Relaxed surfaces of Mo2ZnSi2 (P4/mbm)

Miller indices refer to the conventional cell with roughly a = 6.5 Å, c = 3.3 Å. A slab's termination, or an adsorbate's site, needn't be the most stable one. Unless it was free, the lattice is the bulk crystal's, which may come from another functional.

A (211) slab with O added as an adsorbate (Mo32OSi32Zn16), relaxed in r2SCAN with the first 41 atoms held:
81
Lattice="9.2939 0 0 -4.4859 13.7236 0 0 0 23.3203" pbc="T T F"
Zn 2.227 0.9 6.446
Si -1.634 6.66 6.743
Si 0.72 13.631 6.712
Si 4.078 3.075 6.781
Si -2.796 10.103 6.755
Zn -1.086 4.117 7.031
Zn 1.232 11.06 7.025
Si -0.44 1.687 7.097
Si 3.135 5.26 7.111
Mo 0.779 6.107 7.118
Si 1.91 8.63 7.117
Si -3.758 12.256 7.085
Mo 3.165 12.985 7.115
Mo 5.607 5.177 7.213
Mo -1.326 12.198 7.206
Mo 3.865 10.338 7.305
Mo 1.515 3.325 7.378
Mo 6.258 2.061 7.608
Mo -0.67 8.906 7.589
Zn 5.935 8.006 7.981
Zn 3.855 1.218 8.51
Mo 3.346 7.159 8.835
Mo 0.941 0.321 8.969
Si -0.292 10.872 9.034
Si 7.722 0.654 9.101
Si 6.649 3.995 9.069
Si 0.827 7.507 9.084
Mo 4.077 3.861 9.329
Mo -1.276 6.13 9.336
Mo -2.858 10.719 9.327
Mo 1.121 13.006 9.33
Zn 1.501 5.043 9.497
Si 5.463 6.015 9.535
Si 4.353 9.403 9.475
Zn 3.939 11.933 9.476
Si 1.946 2.568 9.613
Mo 1.826 9.734 9.639
Si -1.461 12.85 9.608
Mo -0.569 2.859 9.749
Zn -0.94 8.811 10.354
Zn 6.07 1.98 10.467
Mo 5.7 7.928 11.075
Mo 3.293 1.061 11.183
Si 3.183 8.229 11.19
Si 2.105 11.657 11.224
Si -0.346 4.704 11.332
Si 0.707 1.454 11.365
Zn 3.69 5.749 11.414
Zn -3.289 12.613 11.351
Mo 7.974 0.058 11.483
Mo 6.42 4.653 11.492
Mo 1.076 6.917 11.482
Mo -0.467 11.498 11.489
Si 4.315 3.279 11.732
Si -2.589 10.135 11.719
Si -1.496 6.779 11.76
Si 0.918 13.633 11.761
Mo 4.202 10.482 11.853
Mo 1.841 3.637 11.997
Zn 1.294 9.556 12.311
Mo 5.762 1.867 13.199
Mo -1.108 8.721 13.211
Mo 3.617 7.591 13.446
Mo 1.262 0.519 13.492
Mo -0.463 5.592 13.612
Si 2.06 5.6 13.608
Mo 1.96 12.394 13.621
Si 3.236 2.117 13.703
Zn 6.153 6.588 13.734
Si 5.608 9.109 13.74
Mo -2.519 11.511 13.703
Si 4.408 12.334 13.728
Zn -0.601 13.442 13.82
Si 7.959 0.858 13.922
Si 6.931 3.932 13.948
Zn 0.111 2.977 14.038
Si 1.08 7.736 14.047
Si -0.052 10.89 14.087
Mo 4.3 4.528 14.198
Zn 2.916 9.992 14.373
O 4.13 4.45 15.868
